Relaxed surfaces of TiGe2F8 (Pc)

Miller indices refer to the conventional cell with roughly a = 4.9 Å, b = 5.1 Å, c = 13.0 Å, beta = 111.5°. A slab's termination, or an adsorbate's site, needn't be the most stable one. Unless it was free, the lattice is the bulk crystal's, which may come from another functional.

A (10-2) slab (48 F, 12 Ge and 6 Ti atoms), relaxed in r2SCAN+rVV10 with the first 22 atoms held:
66
Lattice="5.1282 0 0 0 13.1359 0 0 0 26.4674" pbc="T T F"
F 1.44 1.48 11.889
Ge 1.563 3.48 11.877
F 3.688 8.048 11.889
Ge 3.566 10.048 11.877
F 4.845 5.702 11.984
F 0.283 12.27 11.984
F 2.314 5.838 12.664
F 2.814 12.406 12.664
F 3.315 3.108 12.785
F 1.813 9.676 12.785
Ti 1.265 0 13.196
Ti 3.863 6.568 13.196
F 0.809 3.495 13.515
F 4.319 10.063 13.515
F 4.769 1.037 13.72
F 0.36 7.605 13.72
F 2.285 1.249 14.356
F 2.844 7.817 14.356
Ge 3.832 2.482 14.532
Ge 1.297 9.05 14.532
F 4.117 5.482 14.59
F 1.012 12.05 14.59
Ge 1.615 1.629 7.37
F 4.793 3.802 7.413
F 3.671 6.205 7.368
Ge 3.514 8.197 7.37
F 0.335 10.37 7.413
F 1.458 12.773 7.368
F 2.29 3.956 8.126
F 2.838 10.524 8.126
F 3.369 1.242 8.218
F 1.759 7.81 8.218
Ti 3.848 4.694 8.613
Ti 1.28 11.261 8.613
F 0.89 1.657 9.008
F 4.238 8.225 9.008
F 0.331 5.742 9.184
F 4.797 12.31 9.184
F 2.806 5.946 9.815
F 2.322 12.514 9.815
Ge 3.835 0.591 9.992
F 4.105 3.638 10.036
Ge 1.294 7.159 9.992
F 1.023 10.206 10.036
F 1.42 3.355 16.42
Ge 1.515 5.335 16.379
F 3.709 9.923 16.42
Ge 3.613 11.903 16.379
F 0.284 0.998 16.528
F 4.844 7.566 16.528
F 2.821 1.153 17.189
F 2.308 7.721 17.189
F 3.304 4.977 17.308
F 1.825 11.545 17.308
Ti 1.273 1.859 17.736
Ti 3.856 8.427 17.736
F 0.766 5.35 18.022
F 4.362 11.917 18.022
F 4.763 2.907 18.273
F 0.365 9.475 18.273
F 2.27 3.145 18.895
F 2.859 9.712 18.895
Ge 3.822 4.37 19.019
Ge 1.306 10.938 19.019
F 1.021 0.805 19.135
F 4.108 7.373 19.135

A (010) slab (48 F, 12 Ge and 6 Ti atoms), relaxed in r2SCAN+rVV10 with the first 26 atoms held:
66
Lattice="4.8994 0 0 -0.1215 12.1385 0 0 0 29.5192" pbc="T T F"
F 0.76 11.38 11.836
F 0.938 6.406 11.913
F 3.449 0.337 12.478
F 3.27 5.311 12.555
F 1.51 9.03 13.005
F 0.873 1.537 13.207
Ti 0 0 13.46
Ge 4.572 4.286 13.492
F 4.136 10.271 13.636
Ge -0.01 8.419 13.758
F 3.197 3.04 14.008
F 1.618 6.541 14.51
F 1.428 11.428 14.48
F 4.128 0.471 15.009
F 3.938 5.358 15.039
F 0.687 9.109 15.511
Ge 2.501 2.35 15.761
F 1.747 4.202 15.883
Ge 2.062 10.355 16.027
Ti 2.389 6.069 16.059
F 3.262 7.606 16.312
F 4.02 2.961 16.515
F 0.938 6.406 17.041
F 0.76 11.38 16.964
F 3.449 0.337 17.606
F 3.27 5.311 17.683
F 3.755 0.322 7.22
F 3.099 5.182 7.431
F 0.391 10.541 7.617
F 1.167 1.518 7.811
Ti 0.238 0.11 8.287
Ge 4.509 4.539 8.26
Ge 0.898 8.528 8.32
F 2.588 9.082 8.421
F 3.459 3.006 8.937
F 1.634 6.694 9.414
F 1.651 11.655 9.461
F 4.279 0.42 9.811
F 3.962 5.494 9.91
F 0.684 9.307 10.117
Ge 2.59 2.435 10.586
F 1.82 4.273 10.651
Ge 2.128 10.432 10.906
Ti 2.425 6.129 10.964
F 3.274 7.657 11.269
F 4.062 3.025 11.459
F 1.551 9.094 18.06
F 0.885 1.588 18.25
Ti 0.036 0.06 18.556
Ge 4.638 4.363 18.613
Ge 0.08 8.504 18.933
F 4.209 10.342 18.868
F 3.194 3.237 19.402
F 1.452 11.564 19.609
F 1.769 6.489 19.708
F 4.144 0.625 20.106
F 4.162 5.585 20.058
F 0.949 9.075 20.582
F 0.199 3.013 21.098
Ge 3.409 2.459 21.2
Ti 2.627 6.179 21.232
Ge 1.998 10.608 21.259
F 3.556 7.587 21.708
F 2.902 4.471 21.902
F 0.589 11.251 22.088
F 1.245 6.391 22.299

A (10-3) slab (48 F, 12 Ge and 6 Ti atoms), relaxed in r2SCAN+rVV10 with the first 28 atoms held:
66
Lattice="5.1282 0 0 0 15.6766 0 0 0 28.0999" pbc="T T F"
F 1.44 4.14 11.732
F 0.36 10.533 11.717
F 3.315 5.958 12.12
Ge 1.297 12.151 12.076
F 2.844 10.919 12.264
F 0.283 1.921 12.501
F 0.809 6.539 12.707
Ge 3.566 15.44 13.04
F 2.814 2.247 13.112
F 4.117 8.751 13.163
Ti 1.265 3.1 13.411
F 4.769 4.245 13.614
F 3.688 13.529 13.629
Ge 3.832 5.863 13.973
F 1.813 15.346 14.017
F 2.285 4.631 14.161
F 4.845 11.31 14.398
F 4.319 0.251 14.604
Ge 1.563 9.152 14.937
F 2.314 11.636 15.009
F 1.012 2.463 15.059
Ti 3.863 12.489 15.308
F 1.44 7.241 15.526
F 0.36 13.633 15.51
F 3.315 9.058 15.914
Ge 1.297 15.251 15.87
F 2.844 14.02 16.058
F 0.283 5.022 16.295
Ge 1.712 3.007 7.45
F 1.479 1.185 7.93
F 3.394 2.946 8.384
F 0.351 14.558 8.599
F 0.914 3.596 8.935
Ge 3.53 12.285 9.245
F 2.859 14.9 9.254
Ti 1.296 -0.001 9.576
F 4.83 1.204 9.832
F 3.679 10.437 9.831
F 1.796 12.245 10.165
Ge 3.849 2.726 10.344
F 2.331 1.558 10.379
F 4.805 8.184 10.6
F 4.287 12.849 10.768
Ge 1.583 6.088 11.166
F 2.311 8.51 11.24
F 1.034 15.022 11.198
Ti 3.862 9.375 11.522
F 0.8 9.631 16.484
Ge 3.617 2.821 16.873
F 2.822 5.391 16.873
F 4.116 11.821 16.918
Ti 1.267 6.188 17.228
F 3.769 0.969 17.408
F 4.769 7.364 17.422
F 1.849 2.743 17.84
Ge 3.811 8.967 17.756
F 2.27 7.765 17.963
F 4.922 14.413 18.109
F 4.352 3.35 18.418
F 2.368 14.755 18.725
F 1.027 5.587 18.863
Ti 3.92 15.495 19.093
F 0.417 1.042 19.322
Ge 1.399 2.588 19.694
F 2.926 1.415 19.868
F 4.215 14.873 20.704

A (10-4) slab (64 F, 16 Ge and 8 Ti atoms), relaxed in r2SCAN+rVV10 with the first 40 atoms held:
88
Lattice="5.1282 0 0 0 19.1564 0 0 0 28.5623" pbc="T T F"
F 0.809 7.022 11.89
F 4.117 9.28 11.899
F 4.319 16.6 11.89
F 1.012 18.858 11.899
F 0.283 2.454 12.603
F 4.845 12.033 12.603
F 2.814 2.895 13.137
F 2.314 12.473 13.137
F 4.769 4.952 13.233
F 0.36 14.53 13.233
Ti 1.265 3.79 13.261
Ge 3.832 6.609 13.265
Ti 3.863 13.368 13.261
Ge 1.297 16.188 13.265
Ge 3.566 0.446 13.559
Ge 1.563 10.024 13.559
F 2.285 5.439 13.693
F 2.844 15.018 13.693
F 1.813 0.547 14.535
F 1.44 8.267 14.514
F 3.315 10.125 14.535
F 3.688 17.845 14.514
F 4.319 1.234 14.995
F 1.012 3.492 15.003
F 0.809 10.812 14.995
F 4.117 13.07 15.003
F 0.283 6.245 15.707
F 4.845 15.823 15.707
F 2.814 6.685 16.242
F 2.314 16.264 16.242
F 4.769 8.743 16.338
F 0.36 18.321 16.338
Ge 1.297 0.821 16.37
Ti 1.265 7.581 16.366
Ge 3.832 10.4 16.37
Ti 3.863 17.159 16.366
Ge 3.566 4.236 16.664
Ge 1.563 13.814 16.664
F 2.285 9.23 16.798
F 2.844 18.808 16.798
Ge 1.722 2.483 7.464
Ge 3.406 12.062 7.464
F 1.498 0.802 8.314
F 3.63 10.38 8.314
F 3.393 2.643 8.394
F 1.736 12.222 8.394
F 0.908 3.371 8.78
F 4.22 12.949 8.78
F 4.767 8.277 9.44
F 0.362 17.856 9.44
F 2.267 8.74 10.045
F 2.862 18.318 10.045
F 4.824 1.216 10.148
F 0.304 10.794 10.148
Ti 3.832 9.575 10.182
Ti 1.296 19.153 10.182
Ge 3.856 2.814 10.37
Ge 1.272 12.392 10.37
Ge 1.561 6.23 10.468
Ge 3.567 15.809 10.468
F 2.325 1.686 10.624
F 2.803 11.265 10.624
F 3.303 6.312 11.342
F 1.825 15.89 11.342
F 1.44 4.478 11.374
F 3.689 14.056 11.374
F 3.731 2.522 17.543
F 1.397 12.1 17.543
F 1.815 4.334 17.621
F 3.313 13.912 17.621
F 4.313 5.041 18.07
F 1.007 7.27 18.071
F 0.815 14.62 18.07
F 4.121 16.848 18.071
F 4.896 0.489 18.674
F 0.232 10.067 18.674
F 2.336 0.934 19.206
F 2.792 10.512 19.206
Ti 3.886 1.735 19.436
F 0.379 2.978 19.418
Ti 1.242 11.314 19.436
F 4.75 12.557 19.418
Ge 1.363 4.571 19.477
Ge 3.765 14.149 19.477
F 2.891 3.445 19.875
F 2.238 13.024 19.875
F 4.178 1.429 21.133
F 0.951 11.007 21.133
